Relaxed surfaces of GeS2 (I-42d)

Miller indices refer to the conventional cell with roughly a = 5.5 Å, c = 9.1 Å. A slab's termination, or an adsorbate's site, needn't be the most stable one. Unless it was free, the lattice is the bulk crystal's, which may come from another functional.

A (110) slab (24 Ge and 48 S atoms), relaxed in r2SCAN+rVV10 with the first 22 atoms held:
72
Lattice="7.8443 0 0 0 9.089 0 0 0 37.4329" pbc="T T F"
S 3.971 3.408 14.843
S 0.049 7.953 14.843
S 5.932 1.136 16.707
S 2.01 5.681 16.707
Ge 0 0 16.755
S 1.912 1.136 16.804
Ge 3.922 4.544 16.755
S 5.835 5.681 16.804
Ge 1.961 2.272 18.716
S 3.873 3.408 18.668
Ge 5.883 6.817 18.716
S 7.796 7.953 18.668
S 0.049 3.408 18.765
S 3.971 7.953 18.765
S 2.01 1.136 20.629
S 5.932 5.681 20.629
Ge 3.922 0 20.678
S 5.835 1.136 20.726
Ge 0 4.544 20.678
S 1.912 5.681 20.726
S 7.796 3.408 22.59
S 3.873 7.953 22.59
S 0.523 7.615 7.313
S 5.273 2.44 7.509
S 2.51 4.838 7.784
Ge 2.679 7.12 8.079
S 5.741 0.93 8.836
Ge 4.357 4.116 8.806
Ge 0.017 0.054 8.85
S 1.899 1.269 8.885
S 5.946 5.701 8.896
Ge 2.033 2.32 10.841
Ge 5.915 6.811 10.823
S 7.728 8.098 10.846
S 3.962 3.426 10.881
S 0.124 3.463 10.878
S 3.949 7.876 10.956
S 2.018 1.136 12.729
S 5.952 5.685 12.743
Ge 0.014 4.546 12.818
Ge 3.927 9.082 12.838
S 5.847 1.116 12.889
S 1.92 5.689 12.885
S 7.798 3.4 14.725
Ge 5.881 2.267 14.791
Ge 1.963 6.82 14.799
S 3.865 7.972 14.764
Ge 5.882 2.276 22.634
Ge 1.963 6.812 22.642
S 3.98 3.428 22.669
S 0.047 7.944 22.708
S 5.924 1.145 24.548
S 1.998 5.661 24.544
Ge 7.831 0.002 24.615
Ge 3.917 4.537 24.595
S 1.892 1.14 24.69
S 5.826 5.681 24.704
S 3.895 3.332 26.477
Ge 1.929 2.267 26.61
S 0.117 3.554 26.586
Ge 5.812 6.864 26.592
S 3.882 7.97 26.552
S 7.72 8.008 26.555
S 1.898 1.157 28.537
S 5.946 5.814 28.548
Ge 7.828 4.598 28.583
S 2.104 5.475 28.597
Ge 3.487 8.661 28.627
Ge 5.165 2.576 29.354
S 5.334 0.294 29.649
S 2.571 6.985 29.924
S 7.321 3.071 30.12
